Relaxed surfaces of K3Cu5Se5 (C2221)

Miller indices refer to the conventional cell with roughly a = 6.9 Å, b = 19.6 Å, c = 10.3 Å. A slab's termination, or an adsorbate's site, needn't be the most stable one. Unless it was free, the lattice is the bulk crystal's, which may come from another functional.

A (001) slab (20 Cu, 12 K and 20 Se atoms), relaxed in r2SCAN+rVV10:
52
Lattice="6.9346 0 0 0 19.7356 0 0 0 25.9949" pbc="T T F"
K 6.892 15.271 7.982
K 6.676 0.526 8.089
K 6.856 8.143 8.059
Se 1.056 17.789 9.71
Se 1.058 5.875 9.999
Se 4.511 15.719 10.03
Cu 5.69 17.695 10.138
Se 4.523 7.918 10.229
Cu 2.212 15.829 10.19
Cu 2.27 19.708 10.238
Cu 2.262 3.927 10.267
Cu 5.697 5.94 10.288
Cu 2.227 7.831 10.335
Se 4.55 3.965 10.505
Cu 2.25 11.844 10.497
Cu 5.677 13.783 10.545
Se 4.567 19.702 10.482
Se 1.094 1.955 10.623
Cu 5.706 1.994 10.598
Se 1.085 9.841 10.563
Cu 5.699 9.878 10.581
Se 1.075 13.836 10.597
Se 4.515 11.825 10.93
K 3.402 1.967 12.934
K 0.06 19.173 12.868
K 0.045 4.487 12.953
K 3.422 14.355 13.042
K 3.407 9.306 13.127
K 0.065 11.835 13.061
Se 5.887 1.957 15.065
Cu 4.703 0.01 15.414
Cu 4.725 3.915 15.45
Se 2.393 3.969 15.398
Se 2.373 11.823 15.372
Cu 4.696 11.861 15.397
Se 2.382 19.709 15.432
Cu 1.217 1.977 15.498
Se 5.835 9.834 15.513
Se 5.852 13.832 15.489
Cu 1.206 13.795 15.727
Cu 4.705 15.808 15.706
Cu 1.241 17.699 15.66
Cu 1.256 5.962 15.804
Cu 1.197 9.84 15.757
Se 5.879 17.785 15.766
Cu 4.711 7.828 15.857
Se 5.891 5.851 15.965
Se 2.409 15.743 15.996
Se 2.411 7.921 16.285
K 3.726 10.394 17.906
K 3.545 18.011 17.936
K 3.51 5.403 18.012

A (021) slab (40 Cu, 24 K and 40 Se atoms), relaxed in r2SCAN+rVV10:
104
Lattice="6.9346 0 0 0 28.7235 0 0 0 29.8994" pbc="T T F"
Se 2.431 25.085 7.862
Se 4.537 3.024 8.534
Se 0.865 17.353 8.58
Cu 3.824 23.574 8.809
Cu 1.34 23.512 9.126
K 6.921 26.968 9.058
K 0.543 4.539 9.179
K 3.233 12.841 9.158
Cu 3.129 1.47 9.373
Cu 6.361 15.838 9.433
Se 2.603 9.819 9.649
Se 5.994 23.758 9.593
K 3.53 19.04 9.673
Cu 5.593 1.41 9.768
Cu 1.893 15.744 9.839
Se 6.215 7.426 10.081
Cu 4.042 8.137 10.121
Se 0.972 1.47 10.168
Se 4.214 15.864 10.261
Cu 1.542 7.923 10.431
Cu 4.704 22.15 10.638
Se 2.382 22.066 10.661
K 6.595 10.695 10.856
K 3.484 25.463 11.092
Se 0.933 14.084 11.208
Cu 5.562 14.237 11.207
Cu 2.334 28.66 11.215
Se 4.653 28.593 11.272
Se 2.511 6.185 11.647
Cu 4.85 6.317 11.579
K 3.601 3.147 11.861
K 6.887 17.49 11.907
Cu 1.206 20.58 12.01
Se 5.832 20.629 11.958
Se 4.407 12.66 12.473
Cu 2.104 12.637 12.595
Se 1.18 27.174 12.586
Cu 5.827 27.207 12.716
K 0.109 23.68 12.795
K 3.3 9.163 13.072
Se 5.888 5.034 13.237
Cu 1.253 5.115 13.265
Se 2.398 19.11 13.332
K 0.043 1.568 13.519
Cu 4.683 19.325 13.465
K 3.406 15.714 13.617
Se 0.901 11.273 13.997
Cu 5.553 11.526 14.11
Se 4.644 25.85 14.129
Cu 2.346 25.99 14.179
Se 2.37 3.92 14.898
Cu 4.693 3.929 14.89
Cu 1.226 18.015 15.009
Se 5.838 18.023 15.001
Cu 5.814 24.677 15.721
Cu 2.086 10.418 15.79
Se 1.177 24.817 15.77
Se 4.369 10.671 15.902
K 6.873 6.229 16.282
Cu 1.216 2.619 16.435
K 3.511 20.375 16.38
Se 5.865 2.834 16.567
Cu 4.72 16.828 16.634
Se 2.421 16.909 16.662
K 6.767 12.78 16.827
K 3.576 26.986 17.104
Cu 2.36 23.46 17.183
Cu 5.572 9.307 17.305
Se 4.647 23.493 17.313
Se 0.94 9.283 17.426
Se 2.364 1.315 17.942
Cu 4.673 1.363 17.889
K 3.42 4.453 17.993
K 0.134 18.797 18.039
Cu 1.383 15.627 18.32
Se 5.978 15.758 18.253
Se 1.186 22.074 18.627
Cu 2.095 7.706 18.692
Se 4.401 7.859 18.691
Cu 5.801 22.006 18.685
K 0.016 25.204 18.807
K 3.127 11.249 19.043
Se 5.849 28.601 19.239
Cu 1.237 28.517 19.262
Cu 5.01 14.02 19.468
Se 0.747 6.079 19.638
Se 4.439 20.474 19.731
Cu 0.575 13.806 19.779
Se 2.747 14.518 19.819
Cu 5.36 6.199 20.06
Cu 2.126 20.534 20.132
K 0.063 2.903 20.226
Se 6.07 12.124 20.25
Se 2.526 26.909 20.307
Cu 2.893 6.105 20.466
Cu 6.596 20.473 20.527
K 6.701 9.103 20.741
K 4.011 17.404 20.721
K 3.454 23.699 20.841
Cu 4.807 27.155 20.773
Cu 0.357 27.093 21.09
Se 4.332 4.591 21.319
Se 1.069 18.919 21.365
Se 5.898 25.582 22.038

A (132) slab (30 Cu, 18 K and 30 Se atoms), relaxed in r2SCAN+rVV10 with the first 31 atoms held:
78
Lattice="14.3378 0 0 4.2759 14.1421 0 0 0 26.0443" pbc="T T F"
Se 16.043 6.607 11.181
Cu 10.955 13.715 11.221
Se 4.829 14.101 11.302
K 1.207 3.233 11.357
Cu 10.018 6.771 11.462
Cu 2.756 0.289 11.845
K 11.309 3.62 11.78
Cu 6.102 7.487 12.04
Se 12.22 6.989 12.111
Se 11.068 0.299 12.357
Cu 13.266 0.943 12.617
Se 8.301 7.688 12.705
Cu 16.612 8.197 12.76
K 17.366 11.779 12.97
Se 7.149 0.828 13.106
Se 4.478 8.709 13.137
Cu 9.35 1.455 13.381
K 13.131 12.166 13.393
Cu 12.689 8.755 13.529
Se 3.325 1.721 13.569
Se 14.899 9.406 13.728
K 8.948 12.59 13.857
Cu 5.53 2.104 14.147
Se 13.776 2.654 14.076
Cu 8.807 9.287 14.269
K 14.697 6.03 14.415
Cu 1.648 2.794 14.743
Se 11.013 9.829 14.703
Se 9.86 3.181 14.823
K 10.514 6.454 14.879
Cu 4.987 9.992 14.984
K 13.201 12.14 7.245
Se 9.949 11.004 7.591
K 1.988 0.627 8.288
Se 2.946 3.709 8.501
Se 6.006 11.507 8.605
Cu 8.225 11.986 8.836
Se 13.197 4.56 8.916
Cu 15.44 4.98 8.962
K 8.118 8.685 9.007
Cu 10.563 12.201 9.396
Se 9.401 5.423 9.491
Se 16.393 11.67 9.466
K 3.954 9.077 9.749
Cu 4.22 12.432 9.749
Cu 11.599 5.958 9.803
Cu 3.342 5.478 9.909
Se 5.519 6.286 10.148
Se 12.667 12.465 10.296
K 14.1 9.446 10.507
Se 8.734 13.591 10.543
Cu 13.868 6.073 10.609
Cu 14.931 13.051 10.557
K 5.438 2.867 10.751
Cu 7.707 6.084 10.864
Cu 3.913 3.511 15.283
Cu 12.05 3.527 15.536
K 6.112 6.845 15.559
Se 7.185 10.269 15.569
Cu 15.307 10.812 15.576
Se 6.118 3.442 15.952
K 12.387 0.003 16.112
Cu 8.284 4.288 16.184
Se 17.498 10.651 16.229
Cu 11.433 11.611 16.221
Cu 4.984 11.999 16.329
Cu 14.357 3.603 16.355
K 7.884 0.765 16.483
Se 13.673 12.076 16.523
Se 2.216 4.284 16.599
Cu 7.38 12.405 16.618
Se 5.716 14.008 16.966
Cu 10.511 4.64 17.201
Se 9.642 12.724 17.155
Se 12.766 4.979 17.274
Se 8.728 6.008 17.647
K 9.46 9.355 17.782
K 3.913 1.523 17.854
